Relaxed point defects in CdSnCu2S4 (I-42m)

Each is one defect in a periodic cell, named by the atoms that it adds and removes. Nearby atoms may have rearranged, and its site needn't be the most stable one. Unless it was free, the lattice is the bulk crystal's, which may come from another functional.

Cu in place of one S atom (Cd6Cu13S23Sn6, charge -2, atomic moments summing to 0.7 μB), relaxed in r2SCAN+rVV10:
48
Lattice="2.7797 -8.339 -5.4125 2.7797 8.339 -5.4125 8.339 -2.7797 5.4125" pbc="T T T"
Cu 5.502 -2.821 -8.189
Cu 5.189 2.677 -8.163
Cu 8.466 -0.37 -7.944
S 4.26 -4.246 -6.921
S 6.796 -1.392 -6.935
S 4.057 1.266 -6.846
Cd 8.518 -2.651 -5.511
Cd 2.822 -2.844 -5.399
Sn 5.519 -0.012 -5.36
Cd 8.311 2.82 -5.361
Sn 5.546 -5.674 -5.319
Cd 2.769 2.869 -5.323
Cd 3.072 -7.783 -4.688
S 7.071 -4.077 -4.118
S 12.489 -4.171 -3.924
S 9.858 -1.271 -3.924
S 6.919 1.322 -3.872
S 4.275 4.291 -3.937
S 4.174 -1.357 -3.831
Cu 4.674 -6.503 -3.07
Cu 8.312 -5.538 -2.855
Cu 5.608 -2.873 -2.824
Cu 11.049 -2.856 -2.745
Cu 8.377 -0.033 -2.686
Cu 5.587 2.843 -2.746
Cu 2.72 -0.016 -2.593
S 6.658 -6.794 -1.85
S 4.247 -4.501 -1.878
S 4.176 1.467 -1.575
S 7.081 4.127 -1.569
S 9.656 -4.207 -1.516
S 6.977 -1.481 -1.536
S 9.689 1.464 -1.507
S 9.903 -9.823 -1.336
S 1.207 -1.104 -1.264
Sn 2.8 -2.764 -0.295
Sn 8.334 -8.229 -0.228
Sn 8.361 -2.787 -0.032
Cd 5.535 0.009 -0.023
Sn 8.358 2.81 0.03
S 7.012 -4.111 1.491
S 4.198 -1.512 1.484
S 9.684 -1.442 1.491
S 7.02 1.39 1.522
S 9.601 -6.88 1.552
Cu 5.701 -2.7 2.78
Cu 8.341 -0.048 2.788
Cu 8.396 -5.391 2.874

Cu in place of one S atom (Cd6Cu13S23Sn6, charge -4, atomic moments summing to 0.8 μB), loosely relaxed in r2SCAN+rVV10:
48
Lattice="2.7797 -8.339 -5.4125 2.7797 8.339 -5.4125 8.339 -2.7797 5.4125" pbc="T T T"
Cu 5.505 -2.845 -8.221
Cu 5.205 2.498 -8.21
Cu 8.36 -0.442 -7.944
S 4.247 -4.232 -6.919
S 6.747 -1.457 -6.88
S 4.007 1.256 -6.758
Cd 8.578 -2.59 -5.506
Sn 5.609 -5.702 -5.34
Cd 2.838 -2.907 -5.306
Sn 5.517 -0.014 -5.341
Cd 2.766 2.909 -5.283
Cd 2.978 -7.739 -4.677
S 7.14 -4.037 -4.137
S 4.307 4.345 -3.99
S 12.439 -4.19 -3.911
S 9.902 -1.262 -3.885
S 6.983 1.337 -3.935
S 4.199 -1.361 -3.787
Cu 4.662 -6.563 -3.167
Cu 8.313 -5.532 -2.855
Cu 5.623 -2.926 -2.812
Cu 5.624 2.877 -2.838
Cu 11.033 -2.867 -2.69
Cu 8.379 -0.034 -2.69
Cu 2.72 0.009 -2.583
S 6.611 -6.863 -2.021
S 4.245 -4.598 -1.968
S 4.264 1.468 -1.658
S 7.076 4.132 -1.583
S 9.659 -4.261 -1.46
S 6.98 -1.497 -1.524
S 9.672 1.479 -1.488
S 9.809 -9.758 -1.326
S 1.162 -1.002 -1.236
Sn 2.877 -2.683 -0.41
Sn 8.355 -8.044 -0.152
Cd 5.607 -5.549 -0.098
Sn 8.366 -2.797 -0.012
Cd 5.485 -0.007 -0.013
Sn 8.321 2.814 0.035
S 6.997 -4.138 1.476
S 4.184 -1.497 1.523
S 9.656 -1.421 1.512
S 7.001 1.376 1.507
S 9.695 -6.847 1.764
Cu 5.698 -2.706 2.775
Cu 8.304 -0.028 2.819
Cu 8.397 -5.349 2.934

Cu in place of one Cd atom (Cd5Cu13S24Sn6, charge -1), loosely relaxed in r2SCAN+rVV10:
48
Lattice="2.7797 -8.339 -5.4125 2.7797 8.339 -5.4125 8.339 -2.7797 5.4125" pbc="T T T"
Cu 5.519 -2.727 -8.158
S 4.216 -4.203 -6.948
S 6.893 -1.345 -6.92
S 4.201 1.335 -6.926
Sn 5.492 -5.617 -5.404
Cd 8.327 -2.805 -5.41
Cu 13.886 -2.78 -5.408
Sn 5.544 0 -5.408
Cd 2.789 2.796 -5.409
S 4.083 -7.025 -4.027
S 12.585 -4.099 -4.02
S 6.872 -4.253 -3.907
S 4.185 -1.336 -3.88
S 9.764 -1.34 -3.918
S 6.903 1.348 -3.904
S 4.216 4.228 -3.894
Cu 5.507 -8.315 -2.762
Cu 2.793 -5.623 -2.76
Cu 11.164 -2.8 -2.786
Cu 8.337 -5.569 -2.696
Cu 5.553 -2.79 -2.702
Cu 8.337 0.001 -2.701
Cu 5.557 2.778 -2.695
Cu 2.714 -0.034 -2.642
S 6.996 -7.039 -1.534
S 4.077 -4.127 -1.537
S 9.712 -4.115 -1.545
S 6.993 -1.442 -1.51
S 4.112 1.432 -1.508
S 9.68 1.444 -1.511
S 7.012 4.116 -1.513
S 9.805 -9.791 -1.402
S 1.311 -1.326 -1.389
Sn 8.39 -8.395 -0.028
Cd 5.561 -5.557 -0.032
Cd 11.114 -5.573 0.001
Sn 8.358 -2.787 -0.008
Sn 2.727 -2.727 -0.027
Cd 5.574 0.028 0.017
Sn 8.399 2.832 0.03
S 9.671 -6.989 1.521
S 6.995 -4.125 1.499
S 4.142 -1.433 1.527
S 9.693 -1.433 1.5
S 7.032 1.451 1.526
Cu 8.32 -0.041 2.742
Cu 8.371 -5.523 2.751
Cu 5.606 -2.745 2.753

Cu in place of one Sn atom (Cd6Cu13S24Sn5, charge -3), loosely relaxed in r2SCAN+rVV10:
48
Lattice="2.7797 -8.339 -5.4125 2.7797 8.339 -5.4125 8.339 -2.7797 5.4125" pbc="T T T"
Cd 5.562 -0.001 -10.759
Cu 5.589 -2.729 -8.054
Cu 8.302 -0.05 -8.063
Cu 5.508 2.751 -8.052
S 4.199 -4.201 -6.929
S 6.805 -1.242 -6.88
S 4.322 1.249 -6.869
Cd 8.229 -2.654 -5.506
Cd 2.907 2.664 -5.501
Sn 5.564 -5.548 -5.422
Cu 5.562 -0.003 -5.386
Sn 11.093 0.015 -5.387
Sn 5.563 5.519 -5.413
Cd 2.889 -2.662 -5.331
Cd 8.209 2.653 -5.328
S 4.299 -1.253 -3.953
S 4.226 -6.876 -3.873
S 6.917 -4.2 -3.909
S 12.444 -4.22 -3.863
S 9.764 -1.361 -3.901
S 6.812 1.241 -3.945
S 4.184 4.22 -3.9
Cu 5.515 -2.735 -2.769
Cu 2.812 -0.051 -2.767
Cu 8.285 0.021 -2.754
Cu 5.601 2.744 -2.784
Cu 8.335 -5.558 -2.704
Cu 11.116 2.759 -2.699
Cu 8.336 5.542 -2.699
Cu 11.168 -2.724 -2.642
S 4.103 1.45 -1.56
S 9.68 -9.688 -1.49
S 6.988 -6.994 -1.523
S 4.148 -4.132 -1.516
S 9.695 -4.13 -1.52
S 7.006 -1.473 -1.537
S 1.424 -1.431 -1.491
S 9.688 1.388 -1.502
S 6.962 4.124 -1.505
Cd 5.561 0.002 -0.073
Sn 8.35 -2.794 0.001
Sn 8.362 2.794 -0.029
S 9.707 -6.978 1.486
S 6.977 -4.155 1.494
S 4.141 -1.423 1.486
S 9.685 -1.427 1.513
S 6.985 1.434 1.48
Cu 8.337 -0.001 2.708

Cu in place of one Sn atom (Cd6Cu13S24Sn5, charge -2, atomic moments summing to 0.9 μB), relaxed in r2SCAN+rVV10:
48
Lattice="2.7797 -8.339 -5.4125 2.7797 8.339 -5.4125 8.339 -2.7797 5.4125" pbc="T T T"
Cd 5.565 0.003 -10.771
Cu 5.607 -2.724 -8.073
Cu 8.292 -0.047 -8.075
Cu 5.503 2.749 -8.061
S 4.208 -4.2 -6.934
S 6.786 -1.22 -6.885
S 4.335 1.235 -6.884
Cd 8.23 -2.65 -5.494
Cd 2.901 2.664 -5.485
Sn 5.569 -5.544 -5.43
Cu 5.551 -0.001 -5.398
Sn 11.109 0.013 -5.397
Sn 5.561 5.536 -5.411
Cd 2.883 -2.676 -5.339
Cd 8.231 2.667 -5.332
S 4.231 -6.866 -3.889
S 6.91 -4.192 -3.911
S 12.44 -4.228 -3.886
S 9.77 -1.351 -3.897
S 4.298 -1.263 -3.949
S 6.822 1.245 -3.946
S 4.193 4.221 -3.9
Cu 2.811 -0.054 -2.755
Cu 5.603 2.746 -2.786
Cu 8.329 -5.551 -2.708
Cu 5.5 -2.755 -2.75
Cu 11.172 -2.724 -2.653
Cu 8.288 0.015 -2.744
Cu 11.114 2.758 -2.7
Cu 8.336 5.537 -2.698
S 4.109 1.445 -1.554
S 9.683 -9.687 -1.497
S 6.994 -6.995 -1.516
S 4.132 -4.135 -1.498
S 9.694 -4.129 -1.517
S 6.995 -1.474 -1.529
S 1.425 -1.436 -1.492
S 9.694 1.39 -1.498
S 6.956 4.128 -1.502
Cd 5.554 -0.002 -0.054
Sn 8.346 -2.794 -0.001
Sn 8.348 2.782 -0.026
S 9.708 -6.982 1.495
S 6.984 -4.147 1.499
S 4.131 -1.427 1.507
S 9.688 -1.436 1.51
S 6.984 1.435 1.488
Cu 8.343 0.001 2.704

Cd in place of one S atom (Cd7Cu12S23Sn6, charge +2), loosely relaxed in r2SCAN+rVV10:
48
Lattice="2.7797 -8.339 -5.4125 2.7797 8.339 -5.4125 8.339 -2.7797 5.4125" pbc="T T T"
Cu 5.548 -2.794 -8.153
Cu 8.667 -0.331 -7.759
Cu 5.192 3.079 -7.771
S 4.259 -4.234 -6.961
S 6.85 -1.301 -6.978
S 4.204 1.284 -6.967
Cd 2.85 -2.74 -5.519
Sn 5.466 -5.662 -5.389
Cd 8.346 -2.787 -5.449
Sn 5.567 5.573 -5.383
Sn 5.571 0.028 -5.336
S 6.875 -4.218 -3.99
S 12.472 -4.207 -3.902
S 4.223 -1.351 -3.906
S 9.764 -1.327 -3.922
S 6.927 1.371 -3.861
S 4.233 4.215 -3.893
Cd 3.999 -7.123 -3.371
Cu 8.311 -5.528 -2.833
Cu 5.588 -2.816 -2.769
Cu 11.061 -2.804 -2.751
Cu 2.818 0.029 -2.743
Cu 8.345 -0.009 -2.695
Cu 5.572 2.789 -2.685
S 9.7 -9.603 -1.568
S 9.659 -4.144 -1.565
S 6.999 -1.464 -1.552
S 1.512 -1.434 -1.561
S 7.027 -6.939 -1.519
S 4.147 -4.119 -1.516
S 9.699 1.447 -1.545
S 4.116 1.461 -1.539
S 7.026 4.145 -1.542
Cd 10.94 5.382 -0.259
Cd 5.608 0.046 -0.095
Sn 8.353 -8.333 0.013
Sn 8.366 -2.77 -0.033
Cd 11.107 0.03 -0.004
Sn 8.333 2.763 -0.021
Cd 5.587 -5.533 0.053
S 9.707 -6.916 1.446
S 7.03 -4.093 1.513
S 4.206 -1.419 1.468
S 9.71 -1.431 1.485
S 7 1.438 1.493
Cu 8.365 -5.539 2.699
Cu 5.602 -2.758 2.708
Cu 8.389 0.03 2.653

Cd in place of one S atom (Cd7Cu12S23Sn6, charge -2), loosely relaxed in r2SCAN+rVV10:
48
Lattice="2.7797 -8.339 -5.4125 2.7797 8.339 -5.4125 8.339 -2.7797 5.4125" pbc="T T T"
Cd 5.592 0.069 -10.593
Cu 5.627 -2.738 -8.252
Cu 4.979 2.926 -7.755
Cu 8.646 -0.314 -7.557
S 4.359 -4.17 -6.962
S 6.824 -1.331 -6.887
S 3.971 1.253 -6.737
Cd 8.479 -2.693 -5.496
Sn 5.643 -5.688 -5.384
Cd 2.922 -2.849 -5.41
Sn 5.497 -0.008 -5.284
Cd 2.771 2.984 -5.252
S 7.147 -4.145 -4.039
S 4.364 4.432 -4.045
S 12.348 -4.252 -3.885
S 9.821 -1.289 -3.869
S 6.94 1.36 -3.892
S 4.202 -1.405 -3.763
Cd 4.16 -6.972 -3.325
Cu 5.623 2.964 -2.862
Cu 8.377 -5.572 -2.777
Cu 5.616 -2.969 -2.807
Cu 11.011 -2.851 -2.693
Cu 8.306 -0.018 -2.664
Cu 2.759 0.047 -2.638
Cu 10.999 2.937 -2.647
S 4.353 -4.787 -2.032
S 4.264 1.518 -1.699
S 7.083 4.201 -1.618
S 9.79 -9.65 -1.479
S 6.956 -1.505 -1.539
S 1.274 -1.262 -1.496
S 9.642 1.457 -1.51
S 7.132 -6.963 -1.414
S 9.674 -4.214 -1.427
Sn 3.072 -2.659 -0.375
Cd 5.492 0.031 -0.077
Cd 5.558 -5.538 -0.002
Sn 8.36 -2.753 -0.006
Sn 8.27 2.797 -0.022
Sn 8.486 -8.339 0.066
S 6.903 -4.02 1.47
S 9.677 -1.393 1.512
S 6.997 1.378 1.471
S 9.622 -6.824 1.583
S 4.081 -1.263 1.56
Cu 5.576 -2.564 2.663
Cu 8.412 0.081 2.754

Cd in place of one S atom (Cd7Cu12S23Sn6, charge -4), loosely relaxed in r2SCAN+rVV10:
48
Lattice="2.7797 -8.339 -5.4125 2.7797 8.339 -5.4125 8.339 -2.7797 5.4125" pbc="T T T"
Cd 5.438 0.207 -10.577
Cu 5.525 -2.6 -7.991
Cu 5.18 3.258 -7.608
S 7.038 -1.123 -7.071
S 4.255 -4.116 -6.812
S 4.108 1.46 -6.828
Cd 8.474 -2.602 -5.662
Cd 8.313 2.543 -5.377
Sn 5.237 -0.348 -5.268
Cd 2.8 2.939 -5.288
Sn 5.602 -5.676 -5.249
Cd 3.031 -2.671 -5.133
S 7.312 -4.13 -4.107
S 9.795 -1.269 -3.942
S 6.746 1.291 -3.944
S 4.116 4.456 -3.858
S 12.282 -4.212 -3.832
Cd 3.994 -7.126 -3.184
S 3.977 -1.73 -2.979
Cu 5.515 2.978 -2.895
Cu 5.848 -2.973 -2.849
Cu 8.293 0.072 -2.786
Cu 8.501 -5.525 -2.709
Cu 11.058 -2.673 -2.626
Cu 6.194 -8.733 -2.537
Cu 2.741 0.149 -2.511
S 4.681 -4.94 -2.107
S 7.071 4.165 -1.672
S 9.729 -9.672 -1.628
S 7.115 -1.499 -1.581
S 4.234 1.594 -1.609
S 7.225 -7.031 -1.496
S 9.635 1.465 -1.52
S 9.804 -4.161 -1.375
S 1.09 -1.141 -1.441
Sn 2.641 -2.933 -0.562
Cd 5.559 0.004 -0.212
Sn 8.555 -8.361 0.049
Sn 8.41 -2.759 0.022
Sn 8.287 2.834 -0.026
S 4.113 -1.52 1.123
S 6.891 -4.09 1.37
S 6.993 1.367 1.428
S 9.607 -6.809 1.582
S 9.716 -1.387 1.553
Cu 5.523 -2.619 2.544
Cu 8.203 -5.381 2.744
Cu 8.42 0.123 2.758

Cd in place of one S atom (Cd7Cu12S23Sn6, charge +1, atomic moments summing to 0.7 μB), relaxed in r2SCAN+rVV10:
48
Lattice="2.7797 -8.339 -5.4125 2.7797 8.339 -5.4125 8.339 -2.7797 5.4125" pbc="T T T"
Cu 5.552 -2.788 -8.168
Cu 8.647 -0.334 -7.771
Cu 5.179 3.06 -7.771
S 4.289 -4.237 -6.96
S 6.862 -1.337 -6.942
S 4.169 1.287 -6.918
Cd 2.873 -2.764 -5.524
Cd 8.389 -2.783 -5.44
Sn 5.497 -5.641 -5.313
Sn 5.573 0.019 -5.345
S 6.951 -4.165 -3.957
S 12.416 -4.259 -3.914
S 4.214 -1.345 -3.905
S 9.788 -1.312 -3.913
S 6.934 1.37 -3.881
S 4.241 4.232 -3.904
Cd 3.929 -7.183 -3.442
Cu 8.335 -5.533 -2.793
Cu 5.586 -2.798 -2.77
Cu 11.072 -2.806 -2.756
Cu 2.823 0.044 -2.739
Cu 8.344 -0.007 -2.697
Cu 5.577 2.801 -2.706
S 9.704 -9.624 -1.574
S 1.492 -1.421 -1.576
S 4.118 1.496 -1.551
S 7.04 4.147 -1.563
S 7.031 -6.958 -1.529
S 4.145 -4.125 -1.545
S 9.674 -4.14 -1.539
S 6.998 -1.454 -1.544
S 9.698 1.45 -1.545
Cd 5.564 0.05 -0.107
Cd 10.987 5.433 -0.149
Sn 8.374 -8.343 -0.003
Cd 5.585 -5.541 0.02
Sn 2.777 -2.763 -0.011
Sn 8.366 -2.764 -0.03
Cd 11.095 0.04 0.02
Sn 8.302 2.745 -0.028
S 9.707 -6.92 1.444
S 7.022 -4.1 1.492
S 4.181 -1.43 1.451
S 9.692 -1.425 1.501
S 6.974 1.412 1.489
Cu 8.361 -5.535 2.688
Cu 5.607 -2.75 2.681
Cu 8.385 0.047 2.675

Cd in place of one S atom (Cd7Cu12S23Sn6, charge -1, atomic moments summing to 0.8 μB), loosely relaxed in r2SCAN+rVV10:
48
Lattice="2.7797 -8.339 -5.4125 2.7797 8.339 -5.4125 8.339 -2.7797 5.4125" pbc="T T T"
Cd 5.671 0.075 -10.63
Cu 5.519 -2.701 -8.215
Cu 8.64 -0.322 -7.68
Cu 5.037 3.004 -7.731
S 4.32 -4.169 -6.946
S 6.823 -1.306 -6.917
S 4.015 1.299 -6.781
Cd 8.483 -2.663 -5.53
Cd 2.882 -2.789 -5.431
Sn 5.631 -5.586 -5.347
Sn 5.52 0.024 -5.322
Cd 2.733 2.923 -5.257
S 7.173 -4.105 -4.054
S 12.367 -4.188 -3.925
S 9.799 -1.261 -3.892
S 6.919 1.383 -3.882
S 4.24 4.335 -3.883
S 4.23 -1.37 -3.82
Cd 4.137 -6.915 -3.338
Cu 8.376 -5.56 -2.787
Cu 5.645 -2.904 -2.849
Cu 5.571 2.874 -2.754
Cu 11.03 -2.798 -2.729
Cu 2.783 0.012 -2.658
Cu 8.307 0.008 -2.667
Cu 11.046 2.905 -2.643
S 4.385 -4.651 -2.013
S 4.183 1.487 -1.6
S 7.069 4.165 -1.593
S 9.801 -9.668 -1.478
S 7.099 -6.976 -1.493
S 9.683 -4.166 -1.483
S 6.969 -1.484 -1.544
S 1.356 -1.328 -1.494
S 9.661 1.458 -1.503
Sn 2.923 -2.842 -0.203
Cd 5.519 0.016 -0.054
Sn 8.458 -8.339 0.026
Cd 5.579 -5.556 -0.001
Sn 8.353 -2.765 -0.013
Sn 8.289 2.799 -0.005
S 9.636 -6.843 1.54
S 6.944 -4.061 1.485
S 4.144 -1.375 1.524
S 9.674 -1.437 1.525
S 7.006 1.381 1.488
Cu 5.618 -2.639 2.714
Cu 8.412 0.057 2.748

Cd in place of one Sn atom (Cd7Cu12S24Sn5, charge -2), loosely relaxed in r2SCAN+rVV10:
48
Lattice="2.7797 -8.339 -5.4125 2.7797 8.339 -5.4125 8.339 -2.7797 5.4125" pbc="T T T"
Cd 5.546 0.005 -10.763
Cu 5.551 -2.796 -8.117
S 6.93 -1.377 -7.024
S 4.179 1.374 -7.015
S 4.194 -4.216 -6.935
Cd 8.265 -2.707 -5.471
Sn 5.557 -5.541 -5.421
Cd 2.834 -2.714 -5.379
Cd 5.562 0.001 -5.412
Sn 11.094 0.012 -5.408
Cd 2.856 2.706 -5.449
Cd 8.287 2.716 -5.352
Sn 5.566 5.53 -5.414
S 4.228 -6.878 -3.894
S 6.915 -4.21 -3.908
S 12.438 -4.233 -3.878
S 9.75 -1.346 -3.923
S 4.212 4.202 -3.907
S 4.174 -1.39 -3.82
S 6.943 1.378 -3.813
Cu 5.573 -8.35 -2.715
Cu 8.335 -5.563 -2.711
Cu 2.764 -5.543 -2.713
Cu 5.56 -2.794 -2.697
Cu 11.101 -2.774 -2.708
Cu 2.77 -0.017 -2.693
Cu 8.351 0.003 -2.695
Cu 5.568 2.787 -2.696
Cu 11.119 2.77 -2.7
Cu 8.336 5.552 -2.701
S 9.677 -9.686 -1.497
S 6.99 -6.989 -1.53
S 4.133 -4.151 -1.5
S 9.677 -4.133 -1.526
S 7.023 -1.465 -1.53
S 1.404 -1.438 -1.47
S 9.706 1.421 -1.482
S 4.102 1.451 -1.531
S 6.99 4.143 -1.488
Cd 5.57 0 -0.072
Sn 8.354 -2.789 0.003
Sn 8.347 2.785 -0.018
S 9.676 -6.97 1.473
S 6.997 -4.126 1.511
S 4.16 -1.43 1.471
S 9.682 -1.433 1.526
S 6.982 1.429 1.486
Cu 8.328 -0.004 2.708

Cd in place of one Sn atom (Cd7Cu12S24Sn5, charge -1, atomic moments summing to 0.9 μB), loosely relaxed in r2SCAN+rVV10:
48
Lattice="2.7797 -8.339 -5.4125 2.7797 8.339 -5.4125 8.339 -2.7797 5.4125" pbc="T T T"
Cd 5.549 0.011 -10.767
Cu 5.557 -2.79 -8.122
Cu 5.532 2.795 -8.129
S 6.927 -1.372 -7.025
S 4.182 1.371 -7.017
S 4.198 -4.217 -6.935
Cd 8.266 -2.712 -5.476
Sn 5.556 -5.54 -5.421
Cd 2.834 -2.716 -5.384
Cd 5.559 -0.004 -5.404
Cd 2.849 2.705 -5.449
Cd 8.296 2.72 -5.356
Sn 5.567 5.538 -5.411
S 4.23 -6.873 -3.893
S 6.915 -4.206 -3.909
S 12.435 -4.231 -3.887
S 9.747 -1.345 -3.926
S 4.211 4.198 -3.902
S 4.174 -1.393 -3.815
S 6.946 1.378 -3.809
Cu 5.567 -8.356 -2.72
Cu 8.333 -5.562 -2.716
Cu 5.559 -2.798 -2.696
Cu 11.102 -2.764 -2.711
Cu 2.767 -0.022 -2.691
Cu 8.353 0.003 -2.698
Cu 5.574 2.787 -2.699
Cu 11.118 2.768 -2.701
Cu 8.336 5.549 -2.704
S 9.678 -9.687 -1.497
S 6.991 -6.99 -1.529
S 4.131 -4.151 -1.498
S 9.676 -4.131 -1.527
S 7.022 -1.463 -1.525
S 1.405 -1.44 -1.467
S 9.707 1.422 -1.483
S 4.1 1.45 -1.529
S 6.992 4.142 -1.488
Cd 5.566 0 -0.064
Sn 8.323 -8.326 -0.003
Sn 8.356 -2.79 0.008
Sn 8.339 2.775 -0.015
S 9.679 -6.967 1.475
S 7.001 -4.124 1.515
S 4.158 -1.43 1.479
S 9.686 -1.434 1.528
S 6.981 1.426 1.489
Cu 8.329 -0.005 2.708

Sn in place of one S atom (Cd6Cu12S23Sn7, charge -2), loosely relaxed in r2SCAN+rVV10:
48
Lattice="2.7797 -8.339 -5.4125 2.7797 8.339 -5.4125 8.339 -2.7797 5.4125" pbc="T T T"
Cu 5.546 -2.737 -8.24
Cu 8.481 -0.282 -7.953
Cu 5.222 2.86 -7.962
S 4.263 -4.161 -7.019
S 6.878 -1.475 -6.85
S 4.059 1.287 -6.79
Sn 5.515 -5.615 -5.412
Cd 2.851 -2.848 -5.409
Cd 8.471 -2.758 -5.365
Sn 5.576 -0.025 -5.401
Cd 2.765 2.872 -5.309
S 6.99 -4.181 -3.98
S 12.417 -4.194 -3.969
S 6.956 1.356 -3.952
S 4.282 4.333 -3.968
S 4.236 -1.355 -3.887
S 9.858 -1.289 -3.881
Sn 4.156 -6.969 -3.508
Cu 5.613 2.858 -2.82
Cu 8.274 -5.581 -2.721
Cu 5.582 -2.867 -2.746
Cu 11.086 -2.84 -2.7
Cu 2.802 0.042 -2.734
Cu 8.33 -0.02 -2.71
Cu 8.437 5.471 -2.687
Cu 10.991 2.853 -2.614
S 9.687 -9.677 -1.582
S 4.04 -4.169 -1.602
S 1.44 -1.413 -1.602
S 4.19 1.514 -1.64
S 7.019 -7.092 -1.521
S 9.667 -4.193 -1.502
S 6.973 -1.457 -1.531
S 9.636 1.426 -1.483
S 7.022 4.12 -1.546
Cd 5.551 -5.574 -0.16
Sn 2.9 -2.648 -0.064
Cd 5.481 0.045 -0.067
Sn 8.476 -8.284 0.02
Sn 8.356 -2.779 -0.034
Cd 0.054 0.051 -0.045
Sn 8.281 2.764 0.025
S 6.971 -4.159 1.403
S 9.646 -1.429 1.515
S 6.937 1.407 1.5
S 9.626 -6.827 1.605
S 4.283 -1.459 1.576
Cu 8.345 0.045 2.718

Sn in place of one S atom (Cd6Cu12S23Sn7, charge -1, atomic moments summing to 0.6 μB), loosely relaxed in r2SCAN+rVV10:
48
Lattice="2.7797 -8.339 -5.4125 2.7797 8.339 -5.4125 8.339 -2.7797 5.4125" pbc="T T T"
Cu 5.526 -2.74 -8.232
Cu 8.516 -0.289 -7.836
Cu 5.236 2.921 -7.819
S 4.255 -4.178 -7.018
S 6.865 -1.471 -6.858
S 4.074 1.274 -6.802
Cd 2.862 -2.812 -5.451
Sn 5.509 -5.614 -5.427
Cd 8.454 -2.789 -5.371
Sn 5.577 -0.024 -5.383
Cd 2.741 2.851 -5.329
S 6.965 -4.189 -3.974
S 12.41 -4.209 -3.983
S 4.23 -1.36 -3.888
S 9.84 -1.31 -3.88
S 6.946 1.35 -3.928
S 4.253 4.294 -3.939
Sn 4.135 -6.981 -3.481
Cu 5.606 2.844 -2.786
Cu 8.285 -5.573 -2.744
Cu 5.584 -2.853 -2.749
Cu 11.093 -2.848 -2.716
Cu 2.802 0.03 -2.735
Cu 8.339 -0.016 -2.701
Cu 11.057 2.817 -2.714
S 9.699 -9.673 -1.601
S 1.43 -1.425 -1.615
S 4.165 1.51 -1.634
S 7.03 4.14 -1.569
S 7.07 -7.056 -1.472
S 9.665 -4.185 -1.515
S 4.084 -4.087 -1.499
S 6.985 -1.461 -1.542
S 9.671 1.435 -1.52
Cd 5.565 -5.578 -0.093
Cd 5.516 0.056 -0.107
Sn 8.471 -8.355 0.025
Sn 8.355 -2.782 -0.038
Sn 2.787 -2.661 -0.031
Cd 0.054 0.051 -0.042
Sn 8.294 2.762 -0.018
S 6.977 -4.13 1.442
S 9.695 -6.904 1.546
S 4.203 -1.415 1.505
S 9.654 -1.441 1.51
S 6.944 1.416 1.473
Cu 5.615 -2.786 2.675
Cu 8.35 0.049 2.678

Sn in place of one Cu atom (Cd6Cu11S24Sn7, charge +3), relaxed in r2SCAN+rVV10:
48
Lattice="2.7797 -8.339 -5.4125 2.7797 8.339 -5.4125 8.339 -2.7797 5.4125" pbc="T T T"
Cu 5.549 -2.79 -8.115
Cu 8.376 -0.044 -8.068
Sn 5.552 2.771 -8.105
S 4.192 -4.23 -6.969
S 6.911 -1.372 -6.938
S 4.099 1.236 -6.837
Sn 5.658 -5.458 -5.511
Cd 2.858 -2.682 -5.522
Sn 11.032 -0.124 -5.515
Cd 8.365 -2.811 -5.41
Sn 5.671 -0.085 -5.325
Cd 8.433 2.701 -5.301
Sn 5.475 5.64 -5.299
S 4.29 -6.997 -4.005
S 6.912 -4.215 -3.874
S 12.458 -4.23 -3.893
S 4.198 -1.334 -3.882
S 9.736 -1.322 -3.879
S 4.214 4.197 -3.854
S 6.89 1.37 -3.849
Cu 11.053 -2.812 -2.761
Cu 8.348 -5.564 -2.727
Cu 5.609 -2.741 -2.747
Cu 2.778 -0.002 -2.698
Cu 8.313 0.013 -2.676
Cu 5.552 2.781 -2.659
Cu 8.344 5.547 -2.69
Cu 11.093 2.829 -2.646
S 9.708 -9.67 -1.582
S 7.006 -6.972 -1.535
S 9.655 -4.122 -1.541
S 1.464 -1.44 -1.535
S 6.984 -1.429 -1.512
S 4.119 1.414 -1.529
S 9.674 1.439 -1.52
S 7.001 4.123 -1.524
S 4.228 -4.031 -1.423
Cd 11.007 5.461 -0.105
Sn 8.337 -2.77 -0.014
Cd 5.576 0.02 0.007
Sn 8.323 2.781 -0.007
Cd 11.004 0.082 0.104
S 9.59 -6.908 1.414
S 7.013 -4.103 1.524
S 9.684 -1.475 1.531
S 4.154 -1.426 1.535
S 7.001 1.445 1.511
Cu 8.359 0.002 2.638

Sn in place of one Cu atom (Cd6Cu11S24Sn7, charge +1), loosely relaxed in r2SCAN+rVV10:
48
Lattice="2.7797 -8.339 -5.4125 2.7797 8.339 -5.4125 8.339 -2.7797 5.4125" pbc="T T T"
Sn 5.491 2.741 -8.162
Cu 5.551 -2.787 -8.113
Cu 8.342 -0.09 -8.044
S 4.212 -4.241 -6.962
S 6.87 -1.363 -6.908
S 3.944 1.074 -6.641
Sn 5.652 -5.553 -5.528
Cd 8.364 -2.777 -5.402
Sn 5.588 -0.087 -5.296
Cd 2.712 2.828 -5.264
Cd 8.42 2.753 -5.298
Sn 5.566 5.629 -5.337
S 4.444 -7.153 -4.16
S 6.898 -4.224 -3.925
S 12.483 -4.224 -3.913
S 9.79 -1.313 -3.9
S 6.921 1.336 -3.866
S 4.245 4.234 -3.867
S 4.205 -1.409 -3.839
Cu 11.068 -2.845 -2.79
Cu 8.294 -5.589 -2.742
Cu 5.675 -2.731 -2.732
Cu 2.788 -0.017 -2.698
Cu 8.377 0.022 -2.69
Cu 5.594 2.796 -2.715
Cu 8.325 5.569 -2.669
Cu 11.025 2.855 -2.602
S 6.908 -6.967 -1.569
S 9.607 -4.134 -1.591
S 4.185 1.412 -1.595
S 9.661 -9.638 -1.531
S 1.482 -1.483 -1.544
S 7.056 -1.402 -1.507
S 9.694 1.429 -1.47
S 7.004 4.122 -1.511
S 4.334 -3.953 -1.337
Sn 8.248 -8.318 -0.085
Cd 11.187 -5.446 -0.135
Sn 8.358 -2.786 0.001
Cd 5.569 -0.01 -0.017
Sn 8.318 2.774 0.013
S 9.43 -6.67 1.27
S 6.978 1.432 1.516
S 6.986 -4.051 1.56
S 9.657 -1.471 1.577
S 4.176 -1.408 1.56
Cu 8.326 0.007 2.683
Cd 8.276 -2.852 5.278
